Relaxed structures: Immm RbO(011) on Pna21 ZnSiN2(100)

5 cells of RbO(011) on 3 of ZnSiN2(100), with [11-1] along [001]; the film is strained by +3.6% and −4.8% in the plane and +1.1% along its normal. The learned potential PET-MAD placed the film on the substrate, for up to three pairs of terminations. DFT then relaxed up to 6 Å on each side of the interface, with the rest of the substrate held and the rest of the film rigid, and the same atoms of each slab alone.

The interface (84 N, 40 O, 40 Rb, 42 Si and 42 Zn atoms), relaxed in r2SCAN+rVV10:
248
Lattice="5.0186 0 0 0 18.733 0 0 0 50.4" pbc="T T F"
N 0.488 5.348 7.336
N 0.488 11.592 7.336
N 0.488 17.837 7.336
N 0.771 2.506 7.645
Zn 2.351 5.465 7.571
N 0.771 8.75 7.645
Zn 2.351 11.71 7.571
N 0.771 14.994 7.645
Zn 2.351 17.954 7.571
Si 2.385 2.41 7.895
Si 2.385 8.655 7.895
Si 2.385 14.899 7.895
N 3.296 3.793 8.113
N 3.296 10.037 8.113
N 3.296 16.281 8.113
Zn 5.017 0.754 8.164
Si 0.037 3.984 8.188
Zn 5.017 6.998 8.164
Si 0.037 10.228 8.188
Zn 5.017 13.242 8.164
Si 0.037 16.472 8.188
N 3.017 0.945 8.455
N 3.017 7.189 8.455
N 3.017 13.434 8.455
N 0.461 4.049 9.939
N 0.461 10.294 9.939
N 0.461 16.538 9.939
Zn 2.489 3.928 10.139
Zn 2.489 10.172 10.139
Zn 2.489 16.417 10.139
N 0.776 0.621 10.221
Si 2.495 0.766 10.156
N 0.776 6.866 10.221
Si 2.495 7.011 10.156
N 0.776 13.11 10.221
Si 2.495 13.255 10.156
N 3.289 5.623 10.793
N 3.289 11.867 10.793
N 3.289 18.112 10.793
Zn 0.011 2.342 10.918
Si 0.016 5.458 10.867
Zn 0.011 8.586 10.918
Si 0.016 11.702 10.867
Zn 0.011 14.831 10.918
Si 0.016 17.947 10.867
N 2.993 2.179 11.054
N 2.993 8.423 11.054
N 2.993 14.667 11.054
N 0.476 5.296 12.548
N 0.476 11.54 12.548
N 0.476 17.785 12.548
Si 2.506 2.341 12.732
Zn 2.51 5.467 12.675
Si 2.506 8.585 12.732
Zn 2.51 11.712 12.675
Si 2.506 14.83 12.732
Zn 2.51 17.956 12.675
N 0.771 2.505 12.82
N 0.771 8.749 12.82
N 0.771 14.994 12.82
N 3.28 3.739 13.403
N 3.28 9.984 13.403
N 3.28 16.228 13.403
Zn 0 0.777 13.548
Si 5.015 3.903 13.492
Zn 0 7.021 13.548
Si 5.015 10.148 13.492
Zn 0 13.266 13.548
Si 5.015 16.392 13.492
N 2.985 0.948 13.675
N 2.985 7.193 13.675
N 2.985 13.437 13.675
N 0.476 4.071 15.163
N 0.476 10.315 15.163
N 0.476 16.559 15.163
Si 2.506 0.781 15.346
Zn 2.51 3.899 15.29
Si 2.506 7.025 15.346
Zn 2.51 10.143 15.29
Si 2.506 13.27 15.346
Zn 2.51 16.388 15.29
N 0.771 0.617 15.435
N 0.771 6.862 15.435
N 0.771 13.106 15.435
N 3.28 5.627 16.017
N 3.28 11.871 16.017
N 3.28 18.116 16.017
Si 5.015 5.463 16.106
Si 5.015 11.707 16.106
Si 5.015 17.952 16.106
Zn 0 2.345 16.163
Zn 0 8.589 16.163
Zn 0 14.834 16.163
N 2.985 2.174 16.29
N 2.985 8.418 16.29
N 2.985 14.662 16.29
N 0.476 5.296 17.777
N 0.476 11.54 17.777
N 0.476 17.785 17.777
Zn 2.51 5.467 17.904
Zn 2.51 11.712 17.904
Zn 2.51 17.956 17.904
Si 2.506 2.341 17.961
N 0.771 2.505 18.049
Si 2.506 8.585 17.961
N 0.771 8.749 18.049
Si 2.506 14.83 17.961
N 0.771 14.994 18.049
N 3.28 3.739 18.632
N 3.28 9.984 18.632
N 3.28 16.228 18.632
Si 5.015 3.903 18.72
Si 5.015 10.148 18.72
Si 5.015 16.392 18.72
Zn 0 0.777 18.777
Zn 0 7.021 18.777
Zn 0 13.266 18.777
N 2.985 0.948 18.904
N 2.985 7.193 18.904
N 2.985 13.437 18.904
N 0.48 4.071 20.4
N 0.48 10.298 20.403
N 0.482 16.552 20.394
Zn 2.515 3.912 20.538
Zn 2.52 10.123 20.548
Zn 2.518 16.39 20.535
Si 2.52 0.785 20.586
Si 2.524 7.034 20.591
Si 2.521 13.268 20.583
N 0.775 0.625 20.661
N 0.782 6.864 20.656
N 0.778 13.112 20.657
N 3.291 5.624 21.232
N 3.288 11.865 21.23
N 3.284 18.111 21.237
Zn 4.996 2.334 21.311
Si 5.015 5.487 21.334
Si 5.01 11.715 21.292
Zn 4.995 14.802 21.318
Si 5.004 17.962 21.287
Zn 5.004 8.517 21.399
N 2.969 2.188 21.517
N 2.972 8.428 21.538
N 2.971 14.679 21.51
N 0.522 5.289 23.003
N 0.509 11.542 22.988
N 0.512 17.78 22.977
Zn 2.534 5.527 23.218
Zn 2.524 11.697 23.246
Si 2.553 2.261 23.267
Si 2.564 8.471 23.312
Si 2.55 14.741 23.255
N 0.796 14.934 23.332
Zn 2.51 17.964 23.289
N 0.796 2.442 23.368
N 0.806 8.668 23.403
Si 4.917 10.054 23.525
Si 4.918 3.847 23.583
Si 4.923 16.325 23.589
Zn 4.85 0.76 23.82
N 3.292 3.735 23.805
N 3.306 9.973 23.831
N 3.298 16.213 23.816
Zn 4.865 13.255 23.91
N 2.994 0.889 24.133
N 2.985 13.366 24.107
N 3.035 7.118 24.158
Zn 4.937 6.931 24.46
O 0.511 6.349 26.263
Rb 2.9 4.922 26.46
Rb 4.999 9.28 26.668
Rb 1.165 1.426 26.769
Rb 2.107 12.67 26.835
Rb 3.872 16.314 26.863
O 1.479 17.47 27.41
O 4.724 6.684 27.48
O 2.569 10.01 27.5
O 3.686 2.517 27.608
O 4.692 13.677 27.554
O 0.587 17.962 28.482
O 2.675 3.092 28.554
Rb 2.265 7.641 28.559
O 1.646 10.339 28.627
O 3.699 14.174 28.553
Rb 0.212 4.153 29.003
Rb 3.202 0.298 29.092
Rb 1.226 15.286 29.103
Rb 4.216 11.52 29.169
Rb 2.704 3.014 31.413
Rb 4.721 6.81 31.436
Rb 1.713 10.509 31.402
Rb 3.717 14.267 31.415
Rb 0.699 18.009 31.399
O 3.244 0.373 31.942
O 0.233 4.12 31.942
O 2.24 7.867 31.942
O 4.248 11.613 31.942
O 1.236 15.36 31.942
O 2.402 0.789 33.122
O 4.41 4.535 33.122
O 1.399 8.282 33.122
O 3.406 12.028 33.122
O 0.395 15.775 33.122
Rb 4.933 1.895 33.662
Rb 1.922 5.641 33.662
Rb 3.929 9.388 33.662
Rb 0.918 13.135 33.662
Rb 2.925 16.881 33.662
Rb 2.373 0.826 35.995
Rb 4.381 4.573 35.995
Rb 1.37 8.319 35.995
Rb 3.377 12.066 35.995
Rb 0.366 15.813 35.995
O 4.908 1.939 36.532
O 1.896 5.686 36.532
O 3.904 9.432 36.532
O 0.893 13.179 36.532
O 2.9 16.925 36.532
O 4.066 2.354 37.712
O 1.055 6.101 37.712
O 3.062 9.847 37.712
O 0.051 13.594 37.712
O 2.058 17.34 37.712
Rb 1.578 3.46 38.252
Rb 3.585 7.207 38.252
Rb 0.574 10.953 38.252
Rb 2.582 14.7 38.252
Rb 4.589 18.447 38.252
Rb 4.085 2.429 40.586
Rb 1.074 6.176 40.586
Rb 3.082 9.922 40.586
Rb 0.071 13.669 40.586
Rb 2.078 17.415 40.586
O 1.613 3.499 41.169
O 3.62 7.245 41.169
O 0.609 10.992 41.169
O 2.617 14.738 41.169
O 4.624 18.485 41.169
O 3.713 0.23 42.277
O 0.702 3.976 42.277
O 2.709 7.723 42.277
O 4.717 11.47 42.277
O 1.706 15.216 42.277
Rb 1.241 1.319 42.882
Rb 3.249 5.066 42.882
Rb 0.237 8.813 42.882
Rb 2.245 12.559 42.882
Rb 4.252 16.306 42.882

The strained slab of Immm RbO(011) alone (40 O and 40 Rb atoms), relaxed in r2SCAN+rVV10:
80
Lattice="5.0186 0 0 0 18.733 0 0 0 30.24" pbc="T T F"
Rb 1.104 1.449 7.074
Rb 3.113 5.195 7.075
Rb 0.102 8.941 7.074
Rb 2.109 12.688 7.074
Rb 4.115 16.434 7.074
O 3.675 2.531 7.7
O 0.666 6.278 7.701
O 2.673 10.024 7.699
O 4.679 13.771 7.699
O 1.667 17.518 7.7
O 2.724 3.022 8.756
O 4.733 6.769 8.756
O 1.722 10.515 8.755
O 3.728 14.261 8.755
O 0.716 18.009 8.755
Rb 3.298 0.346 9.372
Rb 0.288 4.092 9.373
Rb 2.297 7.839 9.372
Rb 4.304 11.585 9.372
Rb 1.291 15.332 9.372
Rb 2.808 3.109 11.688
Rb 4.816 6.856 11.688
Rb 1.805 10.602 11.687
Rb 3.812 14.349 11.687
Rb 0.801 18.095 11.688
O 3.343 0.458 12.227
O 0.331 4.205 12.227
O 2.339 7.951 12.227
O 4.346 11.698 12.227
O 1.335 15.445 12.227
O 2.501 0.873 13.408
O 4.508 4.62 13.408
O 1.497 8.367 13.408
O 3.505 12.113 13.408
O 0.493 15.86 13.408
Rb 0.013 1.98 13.948
Rb 2.02 5.726 13.948
Rb 4.028 9.473 13.948
Rb 1.017 13.219 13.948
Rb 3.024 16.966 13.948
Rb 2.472 0.911 16.281
Rb 4.479 4.657 16.281
Rb 1.468 8.404 16.281
Rb 3.476 12.151 16.281
Rb 0.465 15.897 16.281
O 5.006 2.024 16.817
O 1.995 5.77 16.817
O 4.003 9.517 16.817
O 0.991 13.263 16.817
O 2.999 17.01 16.817
O 4.165 2.439 17.998
O 1.153 6.185 17.998
O 3.161 9.932 17.998
O 0.15 13.678 17.998
O 2.157 17.425 17.998
Rb 1.677 3.545 18.538
Rb 3.684 7.292 18.538
Rb 0.673 11.038 18.538
Rb 2.68 14.785 18.538
Rb 4.688 18.531 18.538
Rb 4.184 2.514 20.871
Rb 1.173 6.26 20.871
Rb 3.18 10.007 20.871
Rb 0.169 13.754 20.871
Rb 2.177 17.5 20.871
O 1.712 3.583 21.454
O 3.719 7.33 21.454
O 0.708 11.077 21.454
O 2.716 14.823 21.454
O 4.723 18.57 21.454
O 3.812 0.315 22.563
O 0.801 4.061 22.563
O 2.808 7.808 22.563
O 4.816 11.554 22.563
O 1.804 15.301 22.563
Rb 1.34 1.404 23.167
Rb 3.347 5.151 23.167
Rb 0.336 8.897 23.167
Rb 2.344 12.644 23.167
Rb 4.351 16.39 23.167
